Relaxed structures from a DFT study of N on C's site next to a vacancy of C in SiC (F-43m)

They can include metastable forms and reference structures, such as a clean host or a free molecule. Learned potentials proposed many of the starting structures, and made any amorphous part.

A periodic cell (C126NSi128, net moment 1 μB), relaxed in r2SCAN:
255
Lattice="-8.7133 8.7133 8.7133 8.7133 -8.7133 8.7133 8.7133 8.7133 -8.7133" pbc="T T T"
Si 6.553 8.698 -6.538
C 9.81 7.586 -5.481
C 7.614 5.44 -5.436
C 5.448 7.627 -5.444
C 7.625 9.798 -5.447
Si 4.353 4.358 -4.354
Si 6.53 6.535 -4.352
Si 10.892 6.529 -4.361
Si 8.717 8.698 -4.375
Si 8.706 4.354 -4.345
Si 4.356 8.721 -4.35
C 3.266 3.269 -3.268
C 7.623 3.27 -3.261
C 11.982 3.267 -3.266
C 5.441 5.447 -3.263
C 9.802 5.447 -3.266
C 3.267 7.628 -3.264
C 7.622 7.627 -3.27
C 5.433 9.819 -3.255
C 3.244 12.029 -3.215
Si 8.726 2.191 -2.175
Si 13.074 2.176 -2.176
Si 2.178 4.354 -2.175
Si 6.532 4.358 -2.175
Si 10.896 4.36 -2.176
Si 4.352 6.536 -2.174
Si 8.711 6.538 -2.178
Si 2.175 8.715 -2.173
Si 6.528 8.721 -2.178
Si 4.336 10.914 -2.158
C 7.649 1.115 -1.088
C 11.984 1.088 -1.086
C 1.09 3.262 -1.087
C 5.446 3.269 -1.088
C 9.812 3.276 -1.086
C 3.264 5.445 -1.086
C 7.623 5.449 -1.088
C 1.087 7.623 -1.086
C 5.442 7.628 -1.088
C 3.258 9.807 -1.08
C 7.607 9.818 -1.088
C 5.393 12.028 -1.066
C 1.053 11.968 -1.048
Si 8.719 0.008 0.002
Si 13.073 -0.001 0.004
Si 2.187 2.165 -0.008
Si 6.543 2.185 0
Si 10.897 2.181 0.003
Si -0.001 4.35 0.002
Si 4.353 4.354 0.001
Si 8.716 4.361 0.001
Si 2.174 6.533 0.004
Si 6.531 6.537 0
Si 4.351 8.715 0.003
Si 2.164 10.88 0.014
Si -0.014 13.062 0.048
Si 4.313 13.102 0.104
C 7.633 -1.081 1.096
C 11.98 -1.084 1.095
C 1.106 1.06 1.073
C 5.457 1.099 1.092
C 9.808 1.093 1.093
C 14.17 1.081 1.095
C -1.086 3.258 1.094
C 3.265 3.262 1.088
C 7.628 3.273 1.091
C 11.986 3.267 1.092
C 1.084 5.443 1.095
C 5.441 5.445 1.087
C 9.803 5.449 1.09
C 3.265 7.623 1.091
C 7.617 7.629 1.087
C 1.08 9.795 1.098
C 5.433 9.81 1.093
C 3.226 11.968 1.125
C -1.054 16.3 1.081
N 0.968 14.016 1.21
Si 2.196 -0.071 2.109
Si 8.717 -2.174 2.183
Si 13.069 -2.176 2.181
Si 6.536 0.003 2.181
Si 10.892 0.009 2.188
Si 0.009 2.158 2.169
Si 4.356 2.171 2.174
Si 8.714 2.179 2.179
Si 13.075 2.182 2.189
Si -2.182 4.353 2.187
Si 2.176 4.35 2.179
Si 6.529 4.356 2.175
Si 10.894 4.359 2.179
Si -0.007 6.532 2.185
Si 4.354 6.533 2.179
Si 8.708 6.539 2.175
Si 2.176 8.708 2.184
Si 6.529 8.717 2.179
Si -0.01 10.884 2.188
Si 4.345 10.886 2.196
Si 2.13 13.062 2.192
Si 0.007 15.195 2.171
C 3.264 1.053 3.236
C 3.248 14.156 3.244
C 7.632 -3.267 3.277
C 11.979 -3.265 3.269
C 5.448 -1.092 3.27
C 9.805 -1.084 3.275
C 7.626 1.092 3.271
C 11.979 1.105 3.285
C -3.279 3.279 3.288
C 1.084 3.258 3.264
C 5.443 3.265 3.268
C 9.802 3.27 3.267
C -1.103 5.447 3.281
C 3.267 5.442 3.269
C 7.615 5.447 3.259
C 1.089 7.62 3.269
C 5.443 7.623 3.268
C -1.092 9.8 3.27
C 3.264 9.794 3.28
C 1.078 11.969 3.287
C 5.444 11.981 3.268
Si 4.355 -0.007 4.349
Si 2.177 2.158 4.338
Si 8.702 4.355 4.341
Si 4.348 13.069 4.349
Si 8.717 -4.358 4.362
Si 6.536 -2.179 4.358
Si 10.892 -2.177 4.361
Si 8.712 0.003 4.362
Si -2.184 2.183 4.363
Si 6.532 2.177 4.357
Si 10.881 2.199 4.378
Si -4.375 4.384 4.386
Si -0.008 4.353 4.36
Si 4.358 4.352 4.358
Si -2.195 6.549 4.373
Si 2.178 6.531 4.358
Si 6.534 6.534 4.356
Si 0.004 8.713 4.355
Si 4.357 8.708 4.363
Si -2.177 10.899 4.355
Si 2.177 10.886 4.367
Si 6.534 10.891 4.36
C 7.624 -5.449 5.449
C 5.44 -3.27 5.441
C 3.263 -1.093 5.442
C 7.624 -1.09 5.449
C 1.083 1.081 5.435
C 5.442 1.086 5.443
C 3.265 3.256 5.436
C 7.624 3.268 5.448
C 1.088 5.442 5.444
C 9.778 5.456 5.412
C -1.079 7.63 5.442
C 3.268 7.62 5.45
C 7.622 7.621 5.444
C -3.257 9.814 5.436
C 5.448 9.799 5.45
C 9.804 -3.268 5.45
C 9.799 1.097 5.458
C -1.11 3.279 5.457
C 5.451 5.444 5.452
C -3.313 5.482 5.492
C 1.091 9.801 5.452
Si 6.534 -4.361 6.534
Si 4.354 -2.18 6.534
Si 8.712 -2.18 6.537
Si 2.174 -0.001 6.531
Si 6.528 -0.005 6.534
Si -0.01 2.182 6.53
Si 4.355 2.176 6.531
Si 8.696 2.172 6.546
Si 2.177 4.352 6.529
Si 6.543 4.355 6.544
Si 0.001 6.537 6.534
Si 4.358 6.533 6.537
Si 8.724 6.533 6.525
Si -2.137 8.748 6.525
Si 2.18 8.712 6.539
Si 6.542 8.706 6.537
Si -4.352 10.893 6.53
Si -2.208 4.384 6.553
Si 10.787 4.389 6.579
Si -4.374 6.709 6.552
C 5.456 -5.457 7.627
C 3.271 -3.268 7.626
C 7.623 -3.271 7.624
C 1.084 -1.084 7.625
C 5.442 -1.093 7.624
C 3.265 1.088 7.621
C 7.612 1.081 7.628
C 1.086 3.267 7.619
C 5.444 3.267 7.623
C 3.265 5.446 7.621
C 7.647 5.443 7.644
C -1.089 5.451 7.626
C -7.539 7.549 7.573
C 1.09 7.625 7.626
C 5.449 7.621 7.628
C -3.183 7.694 7.619
C -5.434 9.797 7.612
C 7.655 9.767 7.628
Si -6.032 6.359 8.209
Si 6.554 -6.555 8.715
Si 4.363 -4.362 8.715
Si 2.177 -2.176 8.714
Si 6.533 -2.182 8.713
Si -0.009 0.008 8.712
Si 4.353 -0.002 8.712
Si 8.708 -0.005 8.716
Si -2.2 2.199 8.724
Si 2.176 2.181 8.708
Si 6.524 2.172 8.715
Si -0.001 4.359 8.711
Si 4.354 4.36 8.709
Si 2.178 6.537 8.714
Si 6.539 6.529 8.713
Si -2.163 6.553 8.71
Si -8.644 8.643 8.695
Si -4.324 8.717 8.701
C -5.395 7.548 9.717
C 5.447 -3.271 9.804
C 3.266 -1.088 9.802
C 7.622 -1.093 9.802
C 1.085 1.093 9.797
C 5.44 1.087 9.801
C -1.089 3.27 9.803
C 3.265 3.276 9.793
C 7.604 3.255 9.814
C 1.088 5.449 9.802
C 5.444 5.447 9.803
C -3.234 5.456 9.827
Si 4.358 -2.177 10.89
Si 2.176 0.008 10.886
Si 6.536 0 10.887
Si -0.001 2.179 10.89
Si 4.353 2.191 10.879
Si -2.163 4.354 10.903
Si 2.177 4.361 10.889
Si 6.523 4.354 10.899
Si -4.347 6.533 10.88
C 3.265 -3.262 11.98
C 1.082 -1.081 11.972
C 5.45 -1.083 11.971
C -1.093 1.092 11.979
C 3.266 1.115 11.956
C 1.087 3.273 11.977
C 5.439 3.27 11.982
Si 4.367 0.035 13.029
Si 2.181 -2.16 13.055
Si -0.003 0.003 13.068
Si 2.178 2.185 13.062
C 3.273 -1.019 14.075
C 1.086 1.1 14.148
Si 2.19 0.004 15.215
Si 0.004 2.171 15.249
